Relaxed crystal structures

AlTa2O6 (Cmmm), relaxed in r2SCAN:
{"group": "Cmmm", "cell": {"a": 13.094, "b": 13.138, "c": 8.963}, "sites": [["Al", "2a", 0, 0, 0], ["Al", "2b", 0.5, 0, 0], ["Al", "4e", 0.25, 0.25, 0], ["Al", "4h", 0.25, 0, 0.5], ["Al", "4j", 0, 0.2447, 0.5], ["Ta", "4k", 0, 0, 0.3276], ["Ta", "4l", 0, 0.5, 0.3515], ["Ta", "8m", 0.25, 0.25, 0.3391], ["Ta", "8n", 0, 0.2564, 0.1612], ["Ta", "8o", 0.2509, 0, 0.1611], ["O", "4g", 0.1428, 0, 0], ["O", "4g", 0.3577, 0, 0], ["O", "4j", 0, 0.0989, 0.5], ["O", "4j", 0, 0.3853, 0.5], ["O", "8n", 0, 0.0968, 0.1621], ["O", "8n", 0, 0.4023, 0.1591], ["O", "8o", 0.1526, 0, 0.3394], ["O", "8o", 0.3472, 0, 0.3392], ["O", "8p", 0.1067, 0.2468, 0], ["O", "8q", 0.2484, 0.357, 0.5], ["O", "16r", 0.0974, 0.2456, 0.3395], ["O", "16r", 0.2481, 0.3475, 0.1602]]}

CuAl7Ta16O48 (Cmmm), relaxed in r2SCAN:
{"group": "Cmmm", "cell": {"a": 13.171, "b": 13.182, "c": 8.97}, "sites": [["Cu", "2a", 0, 0, 0], ["Al", "2b", 0.5, 0, 0], ["Al", "4e", 0.25, 0.25, 0], ["Al", "4h", 0.2494, 0, 0.5], ["Al", "4j", 0, 0.2447, 0.5], ["Ta", "4k", 0, 0, 0.3254], ["Ta", "4l", 0, 0.5, 0.3508], ["Ta", "8m", 0.25, 0.25, 0.3474], ["Ta", "8n", 0, 0.2564, 0.1696], ["Ta", "8o", 0.2515, 0, 0.167], ["O", "4g", 0.1566, 0, 0], ["O", "4g", 0.3543, 0, 0], ["O", "4j", 0, 0.0995, 0.5], ["O", "4j", 0, 0.3859, 0.5], ["O", "8n", 0, 0.1062, 0.1813], ["O", "8n", 0, 0.4038, 0.1597], ["O", "8o", 0.1528, 0, 0.3351], ["O", "8o", 0.3484, 0, 0.3385], ["O", "8p", 0.099, 0.2495, 0], ["O", "8q", 0.2511, 0.3628, 0.5], ["O", "16r", 0.0975, 0.2504, 0.3399], ["O", "16r", 0.2486, 0.3475, 0.1591]]}

BeAl7Ta16O48 (Cmmm), relaxed in r2SCAN:
{"group": "Cmmm", "cell": {"a": 13.053, "b": 13.106, "c": 8.966}, "sites": [["Be", "2a", 0, 0, 0], ["Al", "2b", 0.5, 0, 0], ["Al", "4e", 0.25, 0.25, 0], ["Al", "4h", 0.2505, 0, 0.5], ["Al", "4j", 0, 0.2467, 0.5], ["Ta", "4k", 0, 0, 0.3262], ["Ta", "4l", 0, 0.5, 0.3404], ["Ta", "8m", 0.25, 0.25, 0.3391], ["Ta", "8n", 0, 0.2518, 0.1609], ["Ta", "8o", 0.2468, 0, 0.1589], ["O", "4g", 0.137, 0, 0], ["O", "4g", 0.3558, 0, 0], ["O", "4j", 0, 0.0994, 0.5], ["O", "4j", 0, 0.3923, 0.5], ["O", "8n", 0, 0.0992, 0.1654], ["O", "8n", 0, 0.4028, 0.16], ["O", "8o", 0.1525, 0, 0.34], ["O", "8o", 0.3471, 0, 0.3378], ["O", "8p", 0.107, 0.2499, 0], ["O", "8q", 0.2495, 0.3571, 0.5], ["O", "16r", 0.0971, 0.2491, 0.3409], ["O", "16r", 0.2503, 0.3473, 0.1603]]}

Al7CrTa16O48 (Cmmm), relaxed in r2SCAN:
{"group": "Cmmm", "cell": {"a": 13.116, "b": 13.164, "c": 8.978}, "sites": [["Al", "2a", 0, 0, 0], ["Al", "4e", 0.25, 0.25, 0], ["Al", "4h", 0.2506, 0, 0.5], ["Al", "4j", 0, 0.2551, 0.5], ["Cr", "2b", 0.5, 0, 0], ["Ta", "4k", 0, 0, 0.3519], ["Ta", "4l", 0, 0.5, 0.3283], ["Ta", "8m", 0.25, 0.25, 0.3393], ["Ta", "8n", 0, 0.2424, 0.1615], ["Ta", "8o", 0.2475, 0, 0.1621], ["O", "4g", 0.1416, 0, 0], ["O", "4g", 0.3517, 0, 0], ["O", "4j", 0, 0.1145, 0.5], ["O", "4j", 0, 0.4011, 0.5], ["O", "8n", 0, 0.097, 0.1593], ["O", "8n", 0, 0.4008, 0.1683], ["O", "8o", 0.1525, 0, 0.3405], ["O", "8o", 0.347, 0, 0.3387], ["O", "8p", 0.1063, 0.2536, 0], ["O", "8q", 0.2491, 0.143, 0.5], ["O", "16r", 0.0975, 0.2534, 0.3397], ["O", "16r", 0.2475, 0.1526, 0.1604]]}

BeAl7Ta16O48 (Amm2), relaxed in r2SCAN:
{"group": "Amm2", "cell": {"a": 8.977, "b": 13.039, "c": 13.145}, "sites": [["Be", "2a", 0, 0, 0.0378], ["Al", "2a", 0, 0, 0.502], ["Al", "4d", 0, 0.25, 0.2496], ["Al", "4e", 0.5, 0.2506, 0], ["Al", "2b", 0.5, 0, 0.2463], ["Al", "2b", 0.5, 0, 0.7529], ["Ta", "4c", 0.3268, 0, 0], ["Ta", "4c", 0.3411, 0, 0.5004], ["Ta", "8f", 0.3394, 0.2508, 0.2496], ["Ta", "4c", 0.1618, 0, 0.2556], ["Ta", "4c", 0.161, 0, 0.7478], ["Ta", "8f", 0.1586, 0.2459, -0.0003], ["O", "4d", 0, 0.1358, 0.0034], ["O", "4d", 0, 0.3553, 0.0007], ["O", "2b", 0.5, 0, 0.0999], ["O", "2b", 0.5, 0, 0.9011], ["O", "2b", 0.5, 0, 0.3924], ["O", "2b", 0.5, 0, 0.607], ["O", "4c", 0.1603, 0, 0.0998], ["O", "4c", 0.1817, 0, 0.8957], ["O", "4c", 0.1586, 0, 0.4039], ["O", "4c", 0.1609, 0, 0.5966], ["O", "8f", 0.3402, 0.1526, 0.0007], ["O", "8f", 0.3375, 0.347, -0.0002], ["O", "4d", 0, 0.1068, 0.2501], ["O", "4d", 0, 0.1067, 0.75], ["O", "4e", 0.5, 0.2496, 0.3569], ["O", "4e", 0.5, 0.2506, 0.6427], ["O", "8f", 0.3404, 0.0967, 0.249], ["O", "8f", 0.3426, 0.0973, 0.7483], ["O", "8f", 0.1603, 0.251, 0.3474], ["O", "8f", 0.1605, 0.2502, 0.6527]]}

LiAl7Ta16O48 (Fmmm), relaxed in r2SCAN:
{"group": "Fmmm", "cell": {"a": 13.135, "b": 13.17, "c": 17.95}, "sites": [["Li", "4a", 0, 0, 0], ["Al", "4b", 0, 0, 0.5], ["Al", "8e", 0.25, 0.25, 0], ["Al", "8d", 0.25, 0, 0.25], ["Al", "8c", 0, 0.25, 0.25], ["Ta", "8i", 0, 0, 0.1606], ["Ta", "8i", 0, 0, 0.3311], ["Ta", "16j", 0.25, 0.25, 0.1741], ["Ta", "16m", 0, 0.2519, 0.0808], ["Ta", "16n", 0.2498, 0, 0.0834], ["O", "8g", 0.1565, 0, 0], ["O", "8g", 0.354, 0, 0], ["O", "16o", 0.1061, 0.2505, 0], ["O", "16k", 0.25, 0.1366, 0.25], ["O", "16m", 0, 0.0993, 0.2507], ["O", "16n", 0.152, 0, 0.1682], ["O", "16n", 0.349, 0, 0.1684], ["O", "32p", 0.0963, 0.2521, 0.1712], ["O", "32p", 0.2504, 0.1514, 0.0804], ["O", "16m", 0, 0.1027, 0.0875], ["O", "16m", 0, 0.4045, 0.0807]]}

Al7Ta16NbO48 (Cmmm), relaxed in r2SCAN:
{"group": "Cmmm", "cell": {"a": 13.164, "b": 13.256, "c": 8.953}, "sites": [["Nb", "2a", 0, 0, 0], ["Al", "2b", 0.5, 0, 0], ["Al", "4e", 0.25, 0.25, 0], ["Al", "4h", 0.2469, 0, 0.5], ["Al", "4j", 0, 0.2441, 0.5], ["Ta", "4k", 0, 0, 0.3264], ["Ta", "4l", 0, 0.5, 0.3524], ["Ta", "8m", 0.25, 0.25, 0.3396], ["Ta", "8n", 0, 0.2606, 0.1615], ["Ta", "8o", 0.2557, 0, 0.1648], ["O", "4g", 0.1489, 0, 0], ["O", "4g", 0.3596, 0, 0], ["O", "4j", 0, 0.0993, 0.5], ["O", "4j", 0, 0.386, 0.5], ["O", "8n", 0, 0.1075, 0.173], ["O", "8n", 0, 0.4052, 0.1604], ["O", "8o", 0.153, 0, 0.3369], ["O", "8o", 0.3471, 0, 0.3424], ["O", "8p", 0.1068, 0.2497, 0], ["O", "8q", 0.2508, 0.3571, 0.5], ["O", "16r", 0.0981, 0.2494, 0.3397], ["O", "16r", 0.2488, 0.3481, 0.1601]]}

Al7Ta16NbO48 (Fmm2), relaxed in r2SCAN:
{"group": "Fmm2", "cell": {"a": 13.089, "b": 13.256, "c": 17.976}, "sites": [["Nb", "4a", 0, 0, 0.0135], ["Ta", "4a", 0, 0, 0.1578], ["Ta", "4a", 0, 0, 0.3255], ["Al", "4a", 0, 0, 0.4984], ["Ta", "4a", 0, 0, 0.6726], ["Ta", "4a", 0, 0, 0.8325], ["Ta", "8c", 0, 0.2628, 0.0804], ["Ta", "8c", 0, 0.2524, 0.9193], ["Al", "8c", 0, 0.2493, 0.25], ["Ta", "8d", 0.2427, 0, 0.0835], ["Ta", "8d", 0.2576, 0, 0.9181], ["Al", "8d", 0.2523, 0, 0.2504], ["Al", "8b", 0.25, 0.25, -0.0005], ["Ta", "8b", 0.25, 0.25, 0.1698], ["Ta", "8b", 0.25, 0.25, 0.3299], ["O", "8c", 0, 0.1171, 0.0875], ["O", "8c", 0, 0.1047, 0.2514], ["O", "8c", 0, 0.095, 0.4168], ["O", "8c", 0, 0.0915, 0.5801], ["O", "8c", 0, 0.1063, 0.7518], ["O", "8c", 0, 0.1033, 0.9169], ["O", "8d", 0.1481, 0, -0.0085], ["O", "8d", 0.1534, 0, 0.1746], ["O", "8d", 0.1528, 0, 0.3291], ["O", "8d", 0.1439, 0, 0.5004], ["O", "8d", 0.1532, 0, 0.669], ["O", "8d", 0.1531, 0, 0.831], ["O", "16e", 0.1073, 0.2545, -0.0005], ["O", "16e", 0.2503, 0.1434, 0.2504], ["O", "16e", 0.0978, 0.2552, 0.1709], ["O", "16e", 0.0973, 0.2519, 0.8297], ["O", "16e", 0.2454, 0.1515, 0.0797], ["O", "16e", 0.2503, 0.1521, 0.919]]}

Al7Ta16NbO48 (Cm), relaxed in r2SCAN:
{"group": "Cm", "cell": {"a": 13.114, "b": 13.238, "c": 8.977, "beta": 90.1}, "sites": [["Al", "2a", 0, 0, 0], ["Al", "2a", 0.2496, 0, 0.4948], ["Al", "2a", 0.5039, 0, 0.9966], ["Al", "4b", 0.2471, 0.2545, 0.9976], ["Al", "4b", 0.4965, 0.2501, 0.4964], ["Ta", "2a", 0.0155, 0, 0.3321], ["Ta", "2a", 0.2402, 0, 0.8473], ["Ta", "2a", 0.2533, 0, 0.1453], ["Ta", "2a", 0.4923, 0, 0.6712], ["Ta", "2a", 0.5015, 0, 0.3278], ["Ta", "2a", 0.755, 0, 0.8107], ["Ta", "2a", 0.7568, 0, 0.1576], ["Ta", "2a", 0.9813, 0, 0.6645], ["Ta", "4b", 0.246, 0.2367, 0.6596], ["Ta", "4b", 0.2465, 0.2454, 0.3363], ["Ta", "4b", 0.4974, 0.2498, 0.157], ["Ta", "4b", 0.4965, 0.2501, 0.837], ["Nb", "2a", 0.7564, 0, 0.5209], ["O", "2a", 0.0915, 0, 0.8341], ["O", "2a", 0.0984, 0, 0.152], ["O", "2a", 0.1026, 0, 0.5034], ["O", "2a", 0.3986, 0, 0.4942], ["O", "2a", 0.4007, 0, 0.8379], ["O", "2a", 0.4043, 0, 0.1572], ["O", "2a", 0.5965, 0, 0.1608], ["O", "2a", 0.5962, 0, 0.4996], ["O", "2a", 0.596, 0, 0.8303], ["O", "2a", 0.901, 0, 0.4686], ["O", "2a", 0.9026, 0, 0.854], ["O", "2a", 0.9049, 0, 0.1616], ["O", "4b", 0.0012, 0.1519, 0.3336], ["O", "4b", 0.1391, 0.2465, 0.4971], ["O", "4b", 0.1483, 0.2461, 0.8377], ["O", "4b", 0.1499, 0.2507, 0.1569], ["O", "4b", 0.2425, 0.384, 0.6689], ["O", "4b", 0.2455, 0.3986, 0.3259], ["O", "4b", 0.2471, 0.0961, 0.3363], ["O", "4b", 0.2473, 0.3983, 0.0001], ["O", "4b", 0.2489, 0.1131, 0.9977], ["O", "4b", 0.2521, 0.0918, 0.655], ["O", "4b", 0.3451, 0.2497, 0.839], ["O", "4b", 0.3457, 0.2503, 0.1588], ["O", "4b", 0.3539, 0.2497, 0.4956], ["O", "4b", 0.4919, 0.3496, 0.6569], ["O", "4b", 0.4964, 0.1521, 0.6582], ["O", "4b", 0.4979, 0.1516, 0.3361], ["O", "4b", 0.4985, 0.3567, 0.9993], ["O", "4b", 0.4996, 0.1421, 0.9966]]}

Al7TiTa16O48 (Fmm2), relaxed in r2SCAN:
{"group": "Fmm2", "cell": {"a": 13.1, "b": 13.265, "c": 17.902}, "sites": [["Ti", "4a", 0, 0, 0.0159], ["Ta", "4a", 0, 0, 0.163], ["Ta", "4a", 0, 0, 0.3245], ["Al", "4a", 0, 0, 0.499], ["Ta", "4a", 0, 0, 0.6703], ["Ta", "4a", 0, 0, 0.842], ["Ta", "8c", 0, 0.2578, 0.0754], ["Ta", "8c", 0, 0.2567, 0.923], ["Al", "8c", 0, 0.252, 0.2498], ["Ta", "8d", 0.2454, 0, 0.082], ["Ta", "8d", 0.2544, 0, 0.9203], ["Al", "8d", 0.2517, 0, 0.2509], ["Al", "8b", 0.25, 0.25, -0.0003], ["Ta", "8b", 0.25, 0.25, 0.1659], ["Ta", "8b", 0.25, 0.25, 0.3341], ["O", "8c", 0, 0.1126, 0.0883], ["O", "8c", 0, 0.1076, 0.252], ["O", "8c", 0, 0.0947, 0.4178], ["O", "8c", 0, 0.0931, 0.5819], ["O", "8c", 0, 0.0985, 0.7508], ["O", "8c", 0, 0.1027, 0.9165], ["O", "8d", 0.1441, 0, 0.9938], ["O", "8d", 0.154, 0, 0.1743], ["O", "8d", 0.1537, 0, 0.3294], ["O", "8d", 0.1422, 0, 0.5012], ["O", "8d", 0.1541, 0, 0.6701], ["O", "8d", 0.1531, 0, 0.8305], ["O", "16e", 0.1135, 0.2529, -0.0007], ["O", "16e", 0.2491, 0.15, 0.2503], ["O", "16e", 0.0991, 0.256, 0.171], ["O", "16e", 0.0985, 0.2491, 0.8295], ["O", "16e", 0.2464, 0.1511, 0.0812], ["O", "16e", 0.2505, 0.1514, 0.9183]]}

Al7TiTa16O48 (Fmmm), relaxed in r2SCAN:
{"group": "Fmmm", "cell": {"a": 13.159, "b": 13.222, "c": 17.902}, "sites": [["Ti", "4a", 0, 0, 0], ["Al", "4b", 0, 0, 0.5], ["Al", "8e", 0.25, 0.25, 0], ["Al", "8d", 0.25, 0, 0.25], ["Al", "8c", 0, 0.25, 0.25], ["Ta", "8i", 0, 0, 0.1643], ["Ta", "8i", 0, 0, 0.3321], ["Ta", "16j", 0.25, 0.25, 0.1658], ["Ta", "16m", 0, 0.2542, 0.0763], ["Ta", "16n", 0.2531, 0, 0.0777], ["O", "8g", 0.1427, 0, 0], ["O", "8g", 0.3641, 0, 0], ["O", "16o", 0.1129, 0.2496, 0], ["O", "16k", 0.25, 0.15, 0.25], ["O", "16m", 0, 0.1002, 0.2509], ["O", "16n", 0.1526, 0, 0.1704], ["O", "16n", 0.3477, 0, 0.1712], ["O", "32p", 0.0982, 0.2512, 0.1707], ["O", "32p", 0.2503, 0.152, 0.0812], ["O", "16m", 0, 0.1029, 0.0861], ["O", "16m", 0, 0.4037, 0.0814]]}

Al7Ta16NbO48 (Fmmm), relaxed in r2SCAN:
{"group": "Fmmm", "cell": {"a": 13.173, "b": 13.287, "c": 17.896}, "sites": [["Nb", "4a", 0, 0, 0], ["Al", "4b", 0, 0, 0.5], ["Al", "8e", 0.25, 0.25, 0], ["Al", "8d", 0.25, 0, 0.25], ["Al", "8c", 0, 0.25, 0.25], ["Ta", "8i", 0, 0, 0.1588], ["Ta", "8i", 0, 0, 0.327], ["Ta", "16j", 0.25, 0.25, 0.1699], ["Ta", "16m", 0, 0.2584, 0.0805], ["Ta", "16n", 0.2549, 0, 0.0813], ["O", "8g", 0.1513, 0, 0], ["O", "8g", 0.3612, 0, 0], ["O", "16o", 0.107, 0.2533, 0], ["O", "16k", 0.25, 0.1426, 0.25], ["O", "16m", 0, 0.1015, 0.2493], ["O", "16n", 0.1528, 0, 0.1681], ["O", "16n", 0.3482, 0, 0.1714], ["O", "32p", 0.0972, 0.2534, 0.1711], ["O", "32p", 0.2501, 0.1525, 0.0805], ["O", "16m", 0, 0.1104, 0.0862], ["O", "16m", 0, 0.4066, 0.0826]]}

FeAl7Ta16O48 (Cmmm), relaxed in r2SCAN:
{"group": "Cmmm", "cell": {"a": 13.123, "b": 13.179, "c": 8.987}, "sites": [["Fe", "2a", 0, 0, 0], ["Al", "2b", 0.5, 0, 0], ["Al", "4e", 0.25, 0.25, 0], ["Al", "4h", 0.249, 0, 0.5], ["Al", "4j", 0, 0.2449, 0.5], ["Ta", "4k", 0, 0, 0.3266], ["Ta", "4l", 0, 0.5, 0.3512], ["Ta", "8m", 0.25, 0.25, 0.3397], ["Ta", "8n", 0, 0.2572, 0.1616], ["Ta", "8o", 0.2521, 0, 0.1655], ["O", "4g", 0.1522, 0, 0], ["O", "4g", 0.3554, 0, 0], ["O", "4j", 0, 0.0989, 0.5], ["O", "4j", 0, 0.3864, 0.5], ["O", "8n", 0, 0.1044, 0.1775], ["O", "8n", 0, 0.4041, 0.1594], ["O", "8o", 0.1537, 0, 0.3372], ["O", "8o", 0.3472, 0, 0.3403], ["O", "8p", 0.1067, 0.248, 0], ["O", "8q", 0.2505, 0.3575, 0.5], ["O", "16r", 0.0981, 0.2493, 0.3405], ["O", "16r", 0.2484, 0.3477, 0.1609]]}

BeAl7Ta16O48 (Cmmm), relaxed in r2SCANh:
{"group": "Cmmm", "cell": {"a": 13.025, "b": 13.077, "c": 8.945}, "sites": [["Be", "2a", 0, 0, 0], ["Al", "2b", 0.5, 0, 0], ["Al", "4e", 0.25, 0.25, 0], ["Al", "4h", 0.2505, 0, 0.5], ["Al", "4j", 0, 0.2465, 0.5], ["Ta", "4k", 0, 0, 0.3261], ["Ta", "4l", 0, 0.5, 0.3407], ["Ta", "8m", 0.25, 0.25, 0.3394], ["Ta", "8n", 0, 0.2518, 0.1607], ["Ta", "8o", 0.2469, 0, 0.1587], ["O", "4g", 0.1372, 0, 0], ["O", "4g", 0.3559, 0, 0], ["O", "4j", 0, 0.0993, 0.5], ["O", "4j", 0, 0.3922, 0.5], ["O", "8n", 0, 0.0991, 0.1655], ["O", "8n", 0, 0.4028, 0.1601], ["O", "8o", 0.1525, 0, 0.3398], ["O", "8o", 0.3471, 0, 0.3378], ["O", "8p", 0.1071, 0.2498, 0], ["O", "8q", 0.2496, 0.3572, 0.5], ["O", "16r", 0.097, 0.249, 0.3409], ["O", "16r", 0.2502, 0.3473, 0.1604]]}
